Relaxed structures from a DFT study of C on Hf's site in HfZrO4 (P21)

They can include metastable forms and reference structures, such as a clean host or a free molecule. Learned potentials proposed many of the starting structures, and made any amorphous part.

A periodic cell (CHf31O128Zr32, charge +1, atomic moments summing to 0.8 μB), relaxed in r2SCAN:
192
Lattice="10.1016 -10.1551 -0.0009 -10.1016 -10.1551 0.0009 -10.097 0 -10.5312" pbc="T T T"
Hf -13.923 -15.284 -10.366
Hf -8.931 -15.207 -10.363
Hf -8.925 -10.146 -10.363
Hf -3.886 -10.148 -10.351
Hf -13.959 -5.051 -10.357
Hf -8.914 -5.071 -10.369
Hf -13.976 -10.152 -10.346
O -17.897 -11.56 -9.916
C -17.823 -10.263 -9.937
O -7.898 -17.037 -9.806
O -7.9 -11.951 -9.839
O -2.888 -11.971 -9.834
O -12.938 -11.931 -9.833
O -12.949 -6.872 -9.817
O -2.828 -6.899 -9.825
O -7.873 -6.829 -9.812
O -5.185 -3.828 -9.367
O -5.244 -13.963 -9.333
O -10.29 -13.925 -9.329
O -15.378 -8.886 -9.287
O -10.304 -8.874 -9.34
O -5.261 -8.877 -9.331
O -10.264 -3.838 -9.319
O -5.228 -16.495 -9.135
O -10.262 -16.426 -9.133
O -0.243 -11.525 -9.073
O -15.325 -11.446 -9.128
O -10.277 -11.403 -9.127
O -5.255 -11.42 -9.128
O -0.335 -8.764 -9.148
O -10.266 -6.343 -9.124
O -5.21 -6.35 -9.117
O -18.012 -9.644 -8.801
O -7.863 -4.201 -8.688
O -12.971 -14.526 -8.613
O -7.943 -14.514 -8.606
O -2.881 -14.52 -8.606
O -2.94 -9.496 -8.58
O -13.01 -9.447 -8.6
O -7.942 -9.438 -8.612
Zr -9.009 -17.731 -8.097
Zr -13.929 -12.714 -8.075
Zr -8.914 -12.67 -8.068
Zr -3.873 -12.673 -8.053
Zr -13.95 -7.594 -8.055
Zr -8.915 -7.608 -8.059
Zr -3.846 -7.622 -8.062
Zr -8.975 -2.505 -8.013
Zr -1.142 -10.134 -7.78
Zr -6.228 -5.063 -7.752
Zr -11.275 -15.201 -7.72
Zr -6.253 -15.233 -7.733
Zr -11.278 -10.136 -7.731
Zr -6.231 -10.139 -7.733
Zr -11.284 -5.073 -7.73
Zr -16.196 -10.185 -7.61
O -7.21 -17.111 -7.208
O -12.246 -11.987 -7.186
O -7.208 -11.981 -7.185
O -2.179 -12.004 -7.167
O -12.25 -6.911 -7.189
O -7.217 -6.874 -7.186
O -2.156 -6.884 -7.173
O -7.204 -1.809 -7.2
O -4.872 -13.968 -6.675
O -9.912 -13.949 -6.658
O -9.918 -8.873 -6.685
O -4.873 -8.877 -6.665
O -9.914 -3.792 -6.677
O -4.875 -3.803 -6.69
O -14.906 -8.878 -6.615
O 0.254 -8.892 -6.637
O -9.9 -16.498 -6.486
O -4.861 -16.5 -6.472
O -14.932 -11.424 -6.455
O -9.894 -11.406 -6.466
O -4.859 -11.415 -6.458
O 0.191 -11.414 -6.452
O -9.901 -6.331 -6.459
O -4.854 -6.336 -6.455
O -7.252 -14.502 -5.97
O -2.19 -14.503 -5.961
O -12.282 -9.421 -5.956
O -7.256 -9.391 -5.957
O -2.182 -9.395 -5.972
O 2.862 -9.427 -6.028
O -7.261 -4.328 -5.981
O -2.204 -4.318 -5.958
Hf -6.216 -12.703 -5.452
Hf -6.23 -17.762 -5.441
Hf -11.261 -12.676 -5.428
Hf -1.183 -12.687 -5.438
Hf -11.267 -7.606 -5.432
Hf -6.221 -7.602 -5.432
Hf -1.175 -7.615 -5.436
Hf -6.232 -2.559 -5.432
Hf -8.933 -15.235 -5.1
Hf -3.872 -15.236 -5.102
Hf -13.95 -10.137 -5.053
Hf -8.924 -10.147 -5.099
Hf -3.859 -10.135 -5.12
Hf 1.169 -10.142 -5.09
Hf -8.923 -5.08 -5.081
Hf -3.864 -5.089 -5.09
O -2.853 -17.034 -4.571
O 2.211 -11.95 -4.571
O -7.871 -11.935 -4.559
O -2.844 -11.938 -4.563
O 2.198 -6.878 -4.572
O -7.887 -6.861 -4.549
O -2.852 -6.89 -4.549
O -2.829 -1.783 -4.542
O -5.24 -13.958 -4.074
O -0.183 -13.951 -4.068
O -10.268 -8.874 -4.108
O -5.245 -8.889 -4.076
O -0.206 -8.876 -4.054
O 4.839 -8.884 -4.062
O -5.232 -3.809 -4.068
O -0.188 -3.795 -4.064
O -5.234 -16.496 -3.868
O -0.189 -16.492 -3.859
O -10.266 -11.409 -3.875
O -5.219 -11.423 -3.867
O -0.175 -11.408 -3.864
O 4.883 -11.429 -3.861
O -0.181 -6.334 -3.866
O -5.223 -6.354 -3.839
O -7.942 -14.531 -3.36
O -2.885 -14.518 -3.352
O 2.165 -9.436 -3.365
O -2.899 -19.576 -3.337
O 2.171 -14.526 -3.337
O -7.941 -9.461 -3.27
O -2.915 -9.455 -3.331
O -2.882 -4.365 -3.336
Zr -3.867 -17.745 -2.784
Zr -8.903 -12.698 -2.826
Zr -3.825 -12.69 -2.819
Zr 1.186 -12.676 -2.801
Zr -8.937 -7.596 -2.776
Zr -3.874 -7.629 -2.78
Zr 1.179 -7.603 -2.799
Zr -3.851 -2.538 -2.798
Zr -6.235 -15.231 -2.488
Zr -1.179 -15.225 -2.451
Zr -6.23 -10.216 -2.534
Zr -11.273 -10.089 -2.476
Zr -1.182 -10.137 -2.471
Zr 3.873 -10.145 -2.471
Zr -6.234 -5.083 -2.458
Zr -1.174 -5.052 -2.45
O -2.192 -17.013 -1.903
O -7.189 -12.026 -1.929
O -2.144 -11.977 -1.927
O 2.897 -11.984 -1.922
O -7.2 -6.964 -1.871
O -2.165 -6.897 -1.921
O 2.879 -6.889 -1.919
O -2.097 -1.846 -1.894
O -10.046 -8.789 -1.518
O -4.86 -13.959 -1.421
O 0.193 -13.943 -1.398
O -5.016 -8.898 -1.375
O 0.166 -8.872 -1.403
O 5.221 -8.875 -1.403
O -4.863 -3.81 -1.41
O 0.204 -3.793 -1.385
O -10.034 -11.459 -1.29
O -4.873 -16.489 -1.199
O 0.206 -16.475 -1.191
O -4.833 -11.432 -1.208
O 0.197 -11.402 -1.204
O 5.261 -11.424 -1.208
O -4.838 -6.342 -1.18
O 0.196 -6.334 -1.199
O -2.198 -14.46 -0.701
O 2.867 -14.509 -0.695
O -2.248 -9.381 -0.715
O 2.835 -9.396 -0.713
O 7.873 -9.417 -0.695
O -2.185 -4.34 -0.68
O 2.851 -4.296 -0.721
O -7.336 -9.609 -0.429
Hf -1.127 -17.84 -0.158
Hf -6.119 -12.758 -0.224
Hf -1.159 -12.674 -0.171
Hf 3.883 -12.692 -0.168
Hf -1.177 -7.601 -0.173
Hf 3.877 -7.61 -0.168
Hf -6.189 -7.535 -0.108
Hf -1.181 -2.526 -0.073

A periodic cell (CHf31O128Zr32, charge +3, atomic moments summing to 0.9 μB), relaxed in r2SCAN:
192
Lattice="10.1016 -10.1551 -0.0009 -10.1016 -10.1551 0.0009 -10.097 0 -10.5312" pbc="T T T"
Hf -13.907 -15.275 -10.368
Hf -8.934 -15.204 -10.374
Hf -13.962 -10.139 -10.35
Hf -8.932 -10.123 -10.36
Hf -3.944 -10.118 -10.35
Hf -14.03 -5.077 -10.352
Hf -8.896 -5.038 -10.371
O -2.974 -11.932 -9.856
O -17.897 -11.579 -9.872
C -17.823 -10.272 -9.911
O -7.903 -17.049 -9.804
O -12.925 -11.92 -9.837
O -7.912 -11.94 -9.848
O -12.951 -6.852 -9.815
O -2.825 -6.899 -9.824
O -7.877 -6.786 -9.819
O -15.286 -13.975 -9.372
O -5.241 -13.951 -9.317
O -10.29 -13.918 -9.344
O -0.342 -11.44 -9.261
O -15.381 -8.881 -9.281
O -5.29 -8.851 -9.32
O -10.312 -8.84 -9.343
O -10.198 -3.753 -9.311
O -5.227 -16.489 -9.144
O -10.259 -16.428 -9.144
O -15.317 -11.436 -9.134
O -10.269 -11.385 -9.109
O -5.291 -11.399 -9.126
O -0.368 -8.772 -9.107
O -10.267 -6.291 -9.143
O -5.204 -6.336 -9.118
O -7.933 -19.811 -8.779
O -2.764 -14.376 -8.748
O -7.83 -4.207 -8.673
O -12.971 -14.519 -8.619
O -7.946 -14.507 -8.619
O -2.976 -9.486 -8.572
O -13.006 -9.439 -8.599
O -7.951 -9.41 -8.615
Zr -9.005 -17.726 -8.102
Zr -13.92 -12.704 -8.082
Zr -8.911 -12.664 -8.07
Zr -3.886 -12.63 -8.06
Zr -13.938 -7.595 -8.056
Zr -8.925 -7.586 -8.06
Zr -3.857 -7.602 -8.054
Zr -8.853 -2.563 -7.954
Zr -11.271 -15.196 -7.743
Zr -6.258 -15.225 -7.74
Zr -11.276 -10.127 -7.718
Zr -6.254 -10.113 -7.727
Zr -1.22 -10.013 -7.661
Zr -6.188 -5.068 -7.733
Zr -11.269 -5.046 -7.732
Zr -16.172 -10.169 -7.617
O -7.218 -17.095 -7.21
O -12.249 -11.983 -7.174
O -7.211 -11.965 -7.187
O -2.118 -11.948 -7.24
O -7.216 -6.867 -7.181
O -2.152 -6.885 -7.169
O -12.258 -6.849 -7.194
O -7.154 -1.832 -7.207
O -4.849 -13.961 -6.702
O -9.908 -13.945 -6.687
O -9.916 -8.861 -6.687
O -4.881 -8.864 -6.652
O -9.882 -3.782 -6.673
O -4.857 -3.793 -6.677
O -14.905 -8.867 -6.619
O 0.246 -8.852 -6.593
O -9.903 -16.486 -6.508
O -4.86 -16.492 -6.483
O -4.844 -11.403 -6.473
O 0.219 -11.386 -6.544
O -9.902 -6.312 -6.466
O -4.854 -6.327 -6.452
O -14.918 -11.409 -6.449
O -9.924 -11.402 -6.384
O -7.234 -14.487 -5.989
O -2.196 -14.45 -6.009
O -12.3 -9.378 -5.969
O -2.201 -9.352 -5.952
O 2.867 -9.43 -6.05
O -7.257 -4.31 -5.982
O -2.199 -4.309 -5.97
O -7.267 -9.386 -5.94
Hf -6.226 -17.757 -5.455
Hf -6.188 -12.696 -5.474
Hf -1.165 -12.664 -5.458
Hf -11.275 -12.699 -5.421
Hf -11.259 -7.595 -5.434
Hf -6.232 -7.595 -5.422
Hf -1.162 -7.568 -5.411
Hf -6.208 -2.554 -5.407
Hf -8.911 -15.249 -5.162
Hf -3.86 -15.225 -5.121
Hf -8.913 -10.153 -5.056
Hf -13.955 -10.115 -5.067
Hf -3.891 -10.122 -5.103
Hf 1.175 -10.123 -5.092
Hf -8.908 -5.085 -5.067
Hf -3.865 -5.077 -5.089
O -2.847 -17.009 -4.573
O -7.833 -11.945 -4.567
O -2.835 -11.93 -4.602
O 2.215 -11.935 -4.592
O 2.194 -6.894 -4.596
O -7.892 -6.855 -4.534
O -2.844 -6.854 -4.539
O -2.761 -1.702 -4.488
O -10.247 -13.967 -4.11
O -5.227 -13.95 -4.088
O -0.183 -13.942 -4.086
O -10.29 -8.892 -4.12
O -5.249 -8.876 -4.064
O 4.84 -8.871 -4.064
O -5.219 -3.797 -4.055
O -0.215 -8.862 -4.043
O -5.234 -16.481 -3.884
O -0.188 -16.497 -3.857
O -5.209 -11.411 -3.872
O -0.174 -11.39 -3.903
O 4.902 -11.418 -3.862
O -0.168 -6.327 -3.894
O -5.217 -6.343 -3.839
O -10.155 -11.421 -3.648
O -7.916 -14.581 -3.398
O -2.874 -14.51 -3.37
O 2.161 -9.424 -3.375
O -2.85 -4.309 -3.368
O -2.901 -19.527 -3.342
O 2.178 -14.505 -3.34
O -2.92 -9.454 -3.336
O -7.922 -9.443 -3.261
Zr -8.781 -12.805 -2.872
Zr -3.876 -17.711 -2.788
Zr -3.804 -12.681 -2.833
Zr 1.181 -12.663 -2.816
Zr -8.956 -7.623 -2.762
Zr -3.865 -7.624 -2.778
Zr 1.193 -7.588 -2.806
Zr -3.849 -2.511 -2.782
Zr -6.191 -15.23 -2.486
Zr -1.175 -15.223 -2.457
Zr -6.216 -10.201 -2.528
Zr -11.372 -10.115 -2.493
Zr -1.175 -10.107 -2.472
Zr 3.867 -10.135 -2.474
Zr -6.242 -5.085 -2.46
Zr -1.157 -5.041 -2.526
O -2.135 -6.904 -1.958
O -2.199 -17.007 -1.893
O -7.211 -11.976 -1.895
O -2.131 -11.96 -1.945
O 2.891 -11.98 -1.933
O -7.212 -6.968 -1.864
O 2.888 -6.87 -1.928
O -2.082 -1.844 -1.848
O -10.085 -8.858 -1.538
O -4.852 -13.943 -1.427
O 0.203 -13.941 -1.41
O -5.013 -8.895 -1.369
O 5.216 -8.855 -1.404
O 0.174 -8.826 -1.397
O -4.853 -3.806 -1.401
O 0.134 -3.602 -1.397
O -4.877 -16.47 -1.202
O 0.204 -16.497 -1.191
O -4.818 -11.423 -1.218
O 0.195 -11.377 -1.215
O 5.235 -11.405 -1.211
O -4.846 -6.351 -1.189
O 0.208 -6.24 -1.226
O -2.233 -4.459 -0.761
O 2.824 -4.243 -0.756
O 2.878 -14.515 -0.691
O -2.193 -14.444 -0.713
O -2.244 -9.35 -0.723
O 2.83 -9.377 -0.719
O 7.847 -9.422 -0.685
O -7.331 -9.627 -0.401
Hf -1.13 -17.849 -0.162
Hf -6.091 -12.736 -0.225
Hf -1.152 -12.662 -0.181
Hf 3.863 -12.683 -0.171
Hf -1.172 -7.559 -0.188
Hf 3.864 -7.594 -0.168
Hf -6.2 -7.545 -0.115
Hf -1.433 -2.761 -0.069
O -0.088 -0.954 -0.025

A periodic cell (CHf31O128Zr32, charge +4), relaxed in r2SCAN:
192
Lattice="10.1016 -10.1551 -0.0009 -10.1016 -10.1551 0.0009 -10.097 0 -10.5312" pbc="T T T"
Hf -13.93 -15.298 -10.387
Hf -8.934 -15.215 -10.376
Hf -14.007 -10.159 -10.41
Hf -8.949 -10.123 -10.37
Hf -3.889 -10.138 -10.388
Hf -13.951 -5.026 -10.374
Hf -8.946 -5.014 -10.441
O -2.865 -11.952 -9.856
O -12.956 -11.931 -9.865
O -7.919 -17.057 -9.773
O -7.898 -11.908 -9.845
O -12.954 -6.853 -9.821
O -2.816 -6.901 -9.835
O -7.873 -6.767 -9.819
O -7.866 -2.896 -9.626
O -5.25 -13.942 -9.36
O -15.469 -8.922 -9.38
O -5.259 -8.879 -9.377
O -5.197 -3.878 -9.359
O -10.286 -13.909 -9.344
O -10.353 -8.851 -9.335
O -10.314 -3.811 -9.284
O -15.377 -11.509 -9.245
O -5.237 -11.397 -9.163
O -10.259 -6.307 -9.167
O -5.242 -16.488 -9.144
O -10.304 -16.397 -9.15
O -0.204 -11.454 -9.08
O -10.293 -11.383 -9.129
O -0.247 -8.753 -9.135
O -5.18 -6.373 -9.116
O -7.833 -4.099 -8.754
O -12.972 -14.517 -8.637
O -7.956 -14.492 -8.639
O -2.914 -14.515 -8.61
O -13.1 -9.487 -8.608
O -2.918 -9.464 -8.631
O -7.955 -9.386 -8.645
Zr -13.903 -12.732 -8.112
Zr -3.876 -12.655 -8.074
Zr -8.923 -12.649 -8.085
Zr -13.961 -7.592 -8.076
Zr -8.926 -7.581 -8.08
Zr -3.84 -7.644 -8.061
Zr -9.029 -17.646 -8.003
Zr -9.072 -2.427 -7.921
Zr -6.258 -15.18 -7.751
Zr -16.123 -10.274 -7.794
Zr -6.257 -10.13 -7.772
Zr -1.159 -10.081 -7.77
Zr -11.309 -5.065 -7.765
O -7.845 -19.484 -7.693
Zr -11.28 -15.162 -7.723
Zr -11.307 -10.114 -7.741
Zr -6.1 -5.097 -7.713
O -12.254 -11.986 -7.203
O -2.181 -11.986 -7.191
O -7.22 -11.949 -7.196
O -12.264 -6.915 -7.213
O -7.232 -6.819 -7.193
O -2.18 -6.846 -7.174
O -7.224 -1.784 -7.24
O -7.244 -16.954 -7.147
O -9.918 -13.913 -6.67
O -4.872 -13.936 -6.686
O -15.018 -8.867 -6.678
O -9.94 -8.854 -6.668
O -4.917 -8.857 -6.7
O -9.94 -3.787 -6.664
O -4.846 -3.797 -6.679
O -4.839 -16.469 -6.499
O -9.939 -16.444 -6.481
O -14.941 -11.429 -6.5
O -4.867 -11.388 -6.494
O 0.125 -8.813 -6.544
O -9.916 -6.31 -6.489
O -4.859 -6.319 -6.459
O -9.92 -11.375 -6.449
O 0.121 -11.371 -6.431
O 2.656 -9.364 -6.251
O -7.286 -4.295 -6.06
O -2.201 -14.491 -5.982
O -7.263 -14.434 -5.986
O -12.326 -9.389 -5.973
O -7.292 -9.36 -5.979
O -2.258 -9.343 -5.99
O -2.209 -4.296 -5.957
Hf -6.198 -17.659 -5.467
Hf -6.207 -12.68 -5.478
Hf -11.277 -7.587 -5.45
Hf -6.233 -7.602 -5.452
Hf -6.274 -2.54 -5.46
Hf -11.274 -12.661 -5.434
Hf -1.24 -12.695 -5.435
Hf -1.224 -7.564 -5.423
Hf -8.93 -15.204 -5.123
Hf -3.869 -15.211 -5.117
Hf -14.008 -10.127 -5.113
Hf -8.948 -10.113 -5.1
Hf -3.889 -10.119 -5.14
Hf -3.87 -5.057 -5.072
Hf -8.947 -5.037 -5.118
Hf 0.998 -10.13 -5.022
O -2.852 -17.022 -4.577
O -2.869 -11.924 -4.579
O 2.174 -11.907 -4.602
O -7.897 -6.836 -4.557
O 2.199 -6.832 -4.581
O -7.833 -11.859 -4.533
O -2.905 -6.866 -4.526
O -2.812 -1.721 -4.533
O -5.236 -13.952 -4.086
O -0.193 -13.927 -4.078
O -5.271 -8.885 -4.101
O 4.784 -8.876 -4.137
O -5.249 -3.781 -4.08
O -0.183 -3.768 -4.072
O -10.315 -8.846 -4.036
O -0.3 -8.849 -3.997
O -5.229 -16.501 -3.918
O -0.177 -16.457 -3.897
O -5.227 -11.43 -3.905
O -0.215 -11.387 -3.853
O 4.865 -11.41 -3.895
O -0.194 -6.301 -3.881
O -10.238 -11.392 -3.827
O -5.256 -6.341 -3.839
O 2.16 -9.391 -3.488
O -2.964 -19.591 -3.354
O -7.94 -14.488 -3.387
O -2.875 -14.52 -3.365
O 2.173 -14.496 -3.385
O -2.97 -9.457 -3.319
O -7.944 -9.406 -3.275
O -2.888 -4.318 -3.345
Zr -8.866 -12.698 -2.871
Zr -8.881 -7.515 -2.861
Zr -3.868 -17.733 -2.804
Zr -3.819 -12.683 -2.842
Zr 1.173 -12.676 -2.808
Zr -3.897 -7.616 -2.777
Zr 1.163 -7.578 -2.828
Zr -3.864 -2.494 -2.805
Zr -6.225 -10.246 -2.6
Zr -6.239 -15.261 -2.531
Zr -1.186 -15.24 -2.464
Zr -11.41 -10.149 -2.547
Zr 3.85 -10.124 -2.503
Zr -6.233 -5.04 -2.475
Zr -1.19 -4.998 -2.465
Zr -1.228 -10.112 -2.444
O 2.896 -6.945 -1.978
O -2.148 -17.095 -1.925
O -7.199 -12.048 -1.853
O -2.149 -11.974 -1.932
O 2.884 -11.962 -1.95
O -7.232 -6.902 -1.858
O -2.181 -6.837 -1.928
O -2.051 -1.816 -1.907
O -4.82 -13.99 -1.435
O 0.194 -13.97 -1.413
O -9.771 -8.973 -1.369
O -5.172 -8.903 -1.397
O 5.231 -8.883 -1.441
O 0.147 -8.839 -1.394
O -4.859 -3.789 -1.427
O 0.21 -3.652 -1.377
O -4.814 -11.431 -1.286
O 0.195 -16.555 -1.208
O -4.852 -16.513 -1.23
O 0.18 -11.394 -1.206
O 5.256 -11.409 -1.239
O -4.843 -6.327 -1.188
O 0.201 -6.259 -1.236
O -9.672 -11.143 -1.127
C -9.057 -10.004 -0.903
O 2.808 -9.381 -0.758
O 2.93 -4.494 -0.789
O -2.187 -14.497 -0.71
O 2.855 -14.489 -0.712
O 7.967 -9.43 -0.717
O -2.31 -9.313 -0.737
O -2.163 -4.289 -0.676
O -7.913 -9.845 -0.439
Hf -6.075 -12.845 -0.299
Hf -1.163 -12.684 -0.185
Hf 3.869 -12.67 -0.185
Hf -1.18 -7.553 -0.188
Hf 3.849 -7.604 -0.193
Hf -1.148 -17.793 -0.082
Hf -6.205 -7.476 -0.113
Hf -1.151 -2.473 -0.065

A periodic cell (CHf31O128Zr32, charge +4), relaxed in r2SCAN:
192
Lattice="10.1016 -10.1551 -0.0009 -10.1016 -10.1551 0.0009 -10.097 0 -10.5312" pbc="T T T"
Hf -13.923 -15.269 -10.391
Hf -8.907 -15.254 -10.386
Hf -13.938 -10.158 -10.36
Hf -8.938 -10.129 -10.365
Hf -3.95 -10.106 -10.371
Hf -14.038 -5.107 -10.388
Hf -8.928 -4.989 -10.396
O -7.911 -11.955 -9.851
C -17.784 -10.276 -9.896
O -7.922 -6.806 -9.862
O -7.888 -17.071 -9.814
O -12.904 -11.93 -9.84
O -2.861 -11.812 -9.76
O -17.847 -11.569 -9.828
O -2.836 -6.863 -9.819
O -12.942 -6.848 -9.82
O 0.069 -10.542 -9.689
O -10.296 -14.018 -9.36
O -0.356 -9.082 -9.362
O -10.312 -8.823 -9.364
O -5.192 -3.826 -9.378
O -5.215 -13.954 -9.332
O -15.343 -8.881 -9.3
O -5.292 -8.859 -9.34
O -5.225 -16.494 -9.152
O -10.287 -6.197 -9.167
O -10.128 -3.484 -9.234
O -10.281 -16.654 -9.141
O -15.28 -11.44 -9.131
O -10.259 -11.422 -9.113
O -5.286 -11.413 -9.134
O -5.226 -6.347 -9.142
O -2.703 -14.302 -8.841
O -17.948 -9.605 -8.775
O -7.806 -4.328 -8.735
O -12.977 -14.541 -8.626
O -7.934 -14.528 -8.637
O -12.987 -9.443 -8.608
O -7.948 -9.399 -8.633
O -2.961 -9.438 -8.587
Zr -8.875 -17.781 -8.064
Zr -13.909 -12.724 -8.085
Zr -8.907 -12.707 -8.071
Zr -3.924 -12.635 -8.075
Zr -13.936 -7.609 -8.072
Zr -8.941 -7.568 -8.086
Zr -3.878 -7.608 -8.074
Zr -11.275 -15.272 -7.779
Zr -6.158 -5.11 -7.761
Zr -6.237 -15.215 -7.744
Zr -11.266 -10.15 -7.727
Zr -6.274 -10.125 -7.739
Zr -11.326 -5.06 -7.713
Zr -8.677 -2.807 -7.704
Zr -16.123 -10.161 -7.628
Zr -1.319 -10.14 -7.635
O -7.21 -17.068 -7.219
O -12.239 -12.005 -7.189
O -7.229 -11.972 -7.19
O -2.144 -11.982 -7.204
O -7.227 -6.865 -7.184
O -2.165 -6.925 -7.183
O -12.273 -6.842 -7.194
O -7.083 -1.746 -7.17
O -9.922 -13.999 -6.712
O -4.853 -13.97 -6.714
O -9.914 -8.886 -6.72
O -4.887 -8.884 -6.669
O 0.181 -8.917 -6.733
O -4.89 -3.809 -6.674
O 0.221 -11.462 -6.566
O -14.885 -8.864 -6.613
O -9.981 -3.874 -6.589
O -9.876 -16.537 -6.522
O -4.874 -16.498 -6.487
O -4.856 -11.421 -6.482
O -9.903 -6.356 -6.481
O -4.873 -6.344 -6.463
O -14.864 -11.412 -6.446
O -9.928 -11.441 -6.371
O -7.447 -4.113 -6.159
O 2.842 -9.373 -6.091
O -7.247 -14.484 -6.007
O -2.252 -14.462 -6.013
O -12.283 -9.4 -5.986
O -2.208 -9.417 -5.959
O -2.203 -4.354 -6.008
O -7.275 -9.401 -5.945
Hf -6.202 -12.712 -5.468
Hf -6.204 -17.772 -5.432
Hf -11.293 -12.748 -5.449
Hf -1.189 -12.687 -5.429
Hf -11.254 -7.632 -5.436
Hf -6.237 -7.629 -5.431
Hf -1.164 -7.598 -5.445
Hf -6.163 -2.517 -5.404
Hf -8.917 -15.259 -5.169
Hf -3.874 -15.258 -5.103
Hf -8.917 -10.187 -5.051
Hf -3.917 -10.15 -5.097
Hf -13.911 -10.132 -5.056
Hf 1.184 -10.15 -5.144
Hf -8.948 -5.104 -5.06
Hf -3.861 -5.108 -5.097
O -2.848 -17.045 -4.575
O -2.856 -11.948 -4.593
O 2.229 -11.912 -4.599
O -2.846 -6.894 -4.571
O 2.208 -6.89 -4.613
O -7.833 -11.961 -4.549
O -7.862 -6.813 -4.545
O -2.759 -1.746 -4.504
O -5.244 -13.978 -4.091
O -0.199 -13.95 -4.057
O -10.262 -8.9 -4.133
O -5.255 -8.899 -4.073
O -0.193 -8.884 -4.111
O 4.857 -8.903 -4.076
O -5.25 -3.84 -4.09
O -0.151 -3.819 -4.111
O -5.223 -16.521 -3.869
O -0.193 -16.498 -3.873
O -5.216 -11.434 -3.871
O -0.177 -11.405 -3.925
O 4.908 -11.441 -3.865
O -0.177 -6.348 -3.923
O -5.207 -6.372 -3.848
O -10.133 -11.422 -3.591
O -7.927 -14.595 -3.406
O -2.878 -14.511 -3.379
O 2.188 -14.494 -3.393
O -2.916 -9.474 -3.353
O 2.166 -9.434 -3.412
O -2.862 -4.345 -3.398
O -2.855 -19.565 -3.341
O -7.913 -9.428 -3.27
Zr -3.868 -17.768 -2.781
Zr -8.787 -12.819 -2.834
Zr -3.806 -12.697 -2.824
Zr 1.182 -12.659 -2.827
Zr -8.955 -7.632 -2.789
Zr -3.859 -7.65 -2.792
Zr 1.193 -7.603 -2.837
Zr -3.851 -2.546 -2.79
Zr -6.2 -15.253 -2.494
Zr -1.166 -15.186 -2.468
Zr -6.224 -10.214 -2.528
Zr 3.85 -10.156 -2.49
Zr -1.173 -10.123 -2.491
Zr -6.252 -5.109 -2.493
Zr -1.155 -5.06 -2.547
Zr -11.341 -10.17 -2.398
O -2.133 -6.923 -1.983
O 2.879 -6.889 -1.951
O -2.217 -16.946 -1.902
O -7.21 -11.975 -1.888
O -2.122 -11.972 -1.946
O 2.895 -12.003 -1.941
O -7.222 -6.972 -1.873
O -2.146 -1.898 -1.839
O -10.108 -8.797 -1.549
O -4.862 -13.962 -1.433
O 0.223 -13.933 -1.412
O -5.01 -8.91 -1.387
O 5.163 -8.876 -1.435
O 0.166 -8.835 -1.433
O -4.868 -3.836 -1.424
O 0.11 -3.646 -1.373
O -4.888 -16.496 -1.201
O 0.19 -16.467 -1.22
O -4.811 -11.438 -1.218
O 0.202 -11.38 -1.228
O 5.242 -11.431 -1.198
O -4.846 -6.374 -1.208
O 0.209 -6.251 -1.249
O -2.251 -4.493 -0.803
O 2.803 -4.234 -0.788
O 2.87 -14.537 -0.708
O -2.198 -14.434 -0.728
O -2.239 -9.351 -0.741
O 2.807 -9.402 -0.74
O 7.737 -9.289 -0.748
O -7.319 -9.637 -0.408
O -0.369 -0.968 -0.352
Hf -1.205 -17.779 -0.278
Hf -6.097 -12.732 -0.23
Hf -1.136 -12.684 -0.184
Hf 3.852 -12.696 -0.187
Hf -1.166 -7.557 -0.219
Hf 3.825 -7.61 -0.188
Hf -6.189 -7.568 -0.138
Hf -1.472 -2.815 -0.029

A periodic cell (CHf15O64Zr16, charge +4), relaxed in r2SCAN:
96
Lattice="-0.0046 0 10.5321 10.0993 0 5.2652 -0.0023 10.1551 5.266" pbc="T T T"
Zr 1.184 2.67 2.557
O 2.279 0.825 2.876
O 2.898 3.293 3.386
O 5.224 1.251 3.868
O 0.214 6.354 3.896
O 0.215 3.832 4.053
O 2.623 0.838 4.323
O 8.003 0.796 4.586
Hf 3.958 2.633 5.096
Hf 6.281 0.008 5.402
Hf 1.158 5.179 5.358
O 7.231 3.266 5.988
O 2.288 3.449 5.995
O 2.236 7.269 6.203
O 4.871 1.234 6.381
O 4.877 6.265 6.457
O 4.893 3.757 6.688
O 2.23 0.847 7.042
O 7.265 0.769 7.138
O 2.262 6.061 7.056
O 7.239 5.813 7.16
Zr 1.24 2.663 7.593
Zr 6.261 7.568 7.718
Zr 6.219 2.488 7.77
Zr 1.028 7.726 7.898
Zr 4.085 10.021 8.028
Zr 3.973 5.055 8.096
Zr 8.901 5.111 8.085
O 7.885 3.319 8.626
O 2.849 8.383 8.627
O 2.852 3.318 8.667
O 7.857 8.369 8.656
O 10.092 1.3 9.004
O 4.941 1.237 9.087
O 0.405 1.255 9.114
O 5.242 6.325 9.12
O 0.165 6.352 9.165
O 0.205 3.806 9.305
O 5.251 3.804 9.332
O 5.241 8.856 9.324
O 0.106 8.896 9.431
O 2.796 5.856 9.741
O 7.74 0.802 9.799
O 7.927 5.872 9.832
O 2.349 0.894 10.199
C 1.104 1.107 10.228
Hf 8.877 2.543 10.313
Hf 3.821 7.591 10.348
Hf 3.878 2.625 10.412
Hf 9.014 7.706 10.402
Hf 1.166 5.088 10.722
Hf 6.288 5.082 10.691
Hf 1.021 10.137 10.78
O 0.418 1.362 11.305
O 7.255 3.267 11.25
O 2.262 3.404 11.35
O 7.313 8.434 11.285
O 2.255 8.511 11.334
O 4.764 1.221 11.695
O 4.872 6.343 11.683
O 9.855 1.301 11.762
O 9.896 6.383 11.798
O 4.894 3.768 11.909
O 9.952 3.869 11.867
O 4.885 8.875 11.882
O 9.93 8.927 12.025
O 7.206 5.767 12.448
O 2.192 5.898 12.403
O 7.1 0.614 12.483
Zr 6.25 7.593 12.936
Zr 6.248 2.515 12.978
Zr 1.14 7.678 13.061
Zr 3.848 5.06 13.244
Zr 3.842 10.047 13.181
Zr 8.925 5.09 13.299
Zr 8.81 10.018 13.354
O 7.963 3.22 13.859
O 7.922 8.254 13.93
O 2.825 8.411 14.056
O 5.269 6.32 14.364
O 0.11 8.866 14.505
O 5.28 8.869 14.492
O 5.284 3.791 14.579
O 2.923 5.72 14.991
O 7.926 5.743 15.109
Hf 4.006 7.471 15.502
Hf 8.856 2.634 15.602
Hf 8.858 7.542 15.697
Hf 6.162 10.12 15.933
Hf 6.25 5.037 15.958
O 7.194 8.342 16.493
O 9.909 6.349 17.048
O 4.783 8.787 17.105
O 9.862 3.776 17.198
O 9.872 8.891 17.194
Zr 8.872 10.095 18.638
